Relaxed point defects in Pd2SnAs (P21/c)

Each is one defect in a periodic cell, named by the atoms that it adds and removes. Nearby atoms may have rearranged, and its site needn't be the most stable one. Unless it was free, the lattice is the bulk crystal's, which may come from another functional.

One Sn vacancy (As16Pd32Sn15), relaxed in r2SCAN:
63
Lattice="-0.0183 0 11.4649 -7.8101 -6.5843 5.719 15.6385 0 -22.9029" pbc="T T T"
Sn 10.806 -4.028 -18.728
Sn 12.672 -0.678 -18.449
Pd 8.553 -5.254 -14.356
Pd 10.567 -1.49 -14.297
Sn 10.762 -4.075 -13.24
As 6.829 -3.753 -13.164
Sn 12.645 -0.656 -12.774
As 8.819 -0.477 -12.704
Pd 8.675 -4.605 -11.497
Pd 10.545 -1.957 -11.461
Pd 7.075 -1.943 -11.449
As 6.857 -6.118 -10.315
As 8.782 -2.853 -9.72
Pd 5.059 -5.066 -8.697
Pd 8.638 -5.274 -8.614
Pd 6.929 -1.327 -8.592
Pd 10.553 -1.483 -8.533
As 6.831 -3.737 -7.464
Sn 2.968 -3.874 -7.416
Sn 4.839 -0.645 -6.958
As 8.78 -0.481 -6.897
Pd 5.048 -4.757 -5.824
Pd 8.554 -4.609 -5.795
Pd 6.951 -1.932 -5.72
Pd 10.536 -1.893 -5.667
As 6.848 -6.118 -4.616
Sn 2.956 -5.996 -4.56
Sn 4.82 -2.638 -4.124
As 8.732 -2.872 -4.021
Pd 5.053 -5.136 -2.958
Pd 0.88 -5.265 -2.927
Pd 2.736 -1.39 -2.814
Pd 6.857 -1.335 -2.827
As -0.961 -3.787 -1.753
Sn 2.954 -3.912 -1.646
Sn 4.829 -0.591 -1.117
As 0.945 -0.431 -1.085
Pd 5.036 -4.771 -0.089
Pd 0.847 -4.646 -0.061
Pd -0.94 -1.983 -0.025
Pd 2.721 -1.81 0.016
As -0.971 -6.114 1.14
Sn 2.96 -5.962 1.203
Sn 4.818 -2.571 1.541
As 1.003 -2.764 1.622
Pd -2.756 -5.176 2.78
Pd 0.896 -5.201 2.791
Pd -0.808 -1.331 2.836
Pd 2.754 -1.376 2.889
As -0.927 -3.732 3.924
As 0.952 -0.458 4.53
Pd -2.559 -4.669 5.602
Pd 0.837 -4.627 5.668
Pd -0.863 -1.96 5.714
Pd 2.703 -1.832 5.792
As -0.967 -6.125 6.855
As 0.969 -2.827 7.415
Sn -2.96 -2.709 7.351
Pd -2.698 -5.219 8.502
Pd -0.802 -1.347 8.603
Pd -2.757 -4.694 11.369
Sn -4.878 -5.895 12.664
Sn -2.998 -2.658 13.108
